Relaxed crystal structures

Ca3NS (P3m1), relaxed in r2SCAN:
{"group": "P3m1", "cell": {"a": 3.774, "c": 9.83}, "sites": [["Ca", "1a", 0, 0, 0], ["N", "1b", "1/3", "2/3", 0.1091], ["Ca", "1c", "2/3", "1/3", 0.2448], ["S", "1a", 0, 0, 0.4437], ["Ca", "1b", "1/3", "2/3", 0.5995]]}

Li6NS (P-3m1), relaxed in r2SCAN:
{"group": "P-3m1", "cell": {"a": 3.742, "c": 20.184}, "sites": [["Li", "2d", "2/3", "1/3", 0.04], ["S", "2d", "1/3", "2/3", 0.0837], ["Li", "2c", 0, 0, 0.1323], ["Li", "2d", "1/3", "2/3", 0.2054], ["N", "2c", 0, 0, 0.2338], ["Li", "2d", "2/3", "1/3", 0.2411], ["Li", "2c", 0, 0, 0.3251], ["Li", "2d", "1/3", "2/3", 0.4467]]}

Li11N2S2 (R-3m), relaxed in r2SCAN:
{"group": "R-3m", "cell": {"a": 3.804, "c": 49.124}, "sites": [["Li", "3a", 0, 0, 0], ["Li", "6c", 0, 0, 0.3566], ["S", "6c", 0, 0, 0.3023], ["Li", "6c", 0, 0, 0.0626], ["Li", "6c", 0, 0, 0.235], ["N", "6c", 0, 0, 0.1011], ["Li", "6c", 0, 0, 0.4377], ["Li", "6c", 0, 0, 0.1395]]}

Sc5N4S (R-3m), relaxed in r2SCAN:
{"group": "R-3m", "cell": {"a": 3.256, "c": 40.869}, "sites": [["S", "3a", 0, 0, 0], ["Sc", "6c", 0, 0, 0.2897], ["N", "6c", 0, 0, 0.4041], ["Sc", "6c", 0, 0, 0.1052], ["N", "6c", 0, 0, 0.1985], ["Sc", "3b", 0, 0, 0.5]]}

Li8NS (Pm-3m), relaxed in r2SCAN:
{"group": "Pm-3m", "cell": {"a": 5.3}, "sites": [["N", "1a", 0, 0, 0], ["S", "1b", 0.5, 0.5, 0.5], ["Li", "8g", 0.2289, 0.2289, 0.2289]]}

Sc4N3S (C2/m), relaxed in r2SCAN:
{"group": "C2/m", "cell": {"a": 10.958, "b": 3.281, "c": 5.816, "beta": 100.37}, "sites": [["S", "2a", 0, 0, 0], ["N", "2d", 0, 0.5, 0.5], ["N", "4i", 0.2497, 0, 0.7447], ["Sc", "4i", 0.1276, 0, 0.3989], ["Sc", "4i", 0.3587, 0, 0.149]]}

Ti5N4S (R-3m), relaxed in PBEsol:
{"group": "R-3m", "cell": {"a": 3.029, "c": 38.898}, "sites": [["S", "3a", 0, 0, 0], ["Ti", "6c", 0, 0, 0.2872], ["N", "6c", 0, 0, 0.4071], ["Ti", "6c", 0, 0, 0.1043], ["N", "6c", 0, 0, 0.1973], ["Ti", "3b", 0, 0, 0.5]]}
